Computed properties of Cs2Na2CdP2 (R-3m)

This crystal was derived from Cs2K2CdP2 (R-3m; itself a constructed crystal) by replacing K by Na.

We optimised the atoms and lattice with plane-wave r2SCAN in VASP, keeping the symmetry. We then ran the hybrid HSE06 (VASP) on the result.

Computing times, on virtual CPUs of a shared Intel Xeon server
Method | k-points | One run
r2SCAN (VASP) | 5×5×5 | 3 min on 1 CPU
SCAN+rVV10 (VASP) | 5×5×5 | 3.6 min on 1 CPU
HSE06 (VASP) | 3×3×3 | 2.8 min on 2 CPUs
DD-r2SCANH (VASP) | 3×3×3 | 3.1 min on 2 CPUs
One run is the wall time to compute the 7-atom cell from scratch, at fixed geometry with those k-points, plus any analysis of its bands, orbitals and charges, which differs between methods. One run of DD-r2SCANH (VASP) leaves out the run for its permittivity.

The formation energy's elemental references include orthorhombic P. For the thermal conductivity, force constants were fitted to randomly displaced supercells, with k-meshes of their own, for the phonons' Boltzmann equation with three-phonon, four-phonon and isotope scattering. The crystal is perfect, ordered and at its 0 K volume, and conduction and scattering by electrons are left out. With r2SCAN or PBEsol, half of about 90 measured crystals came within a fifth and nine in ten within a factor of 2, not counting the softest and most anharmonic, for which no value is given. Heat that tunnels between modes is added, by Wigner's formula. Where no program gave Born charges under r2SCAN, PBEsol's were used, which in eleven tests changed a value by up to 4%. Where vibrations are sensitive to thermal motion, as here, PBEsol has typically come out a sixth too low. A random alloy can conduct several times less than an ordered one, and tens of times less if its masses differ widely.

data_Cs2Na2CdP2
_symmetry_space_group_name_H-M 'R-3m'
_symmetry_Int_Tables_number 166
_cell_length_a 5.311
_cell_length_b 5.311
_cell_length_c 31.144
_cell_angle_alpha 90
_cell_angle_beta 90
_cell_angle_gamma 120
loop_
_atom_site_label
_atom_site_fract_x
_atom_site_fract_y
_atom_site_fract_z
P1 0 0 0.0767
Na1 0 0 0.3867
Cd1 0 0 0
Cs1 0 0 0.2062

Property | r2SCAN | HSE06
Band gap (eV) | 1.16 | 1.48
Formation energy (eV/atom) | −0.396 | n/a
Volume per atom (Å³) | 36.23 | n/a
Mean lattice thermal conductivity at 300 K (W/(m K)) | 0.472 | n/a

In r2SCAN the valence edge is mainly P p. The hybrid DD-r2SCANH in the program VASP disagrees on the band gap, giving 1.96 eV. All-electron PBEsol in the program FLEUR disagrees on the band gap, giving 0.78 eV. SCAN in the program VASP has no result, as its relaxation didn't settle in 14 steps.

At 0 K, PBEsol in the program VASP finds no imaginary vibration at the zone centre, though the machine-learned potential PET-MAD-S 1.6 finds almost no stiffness against one strain.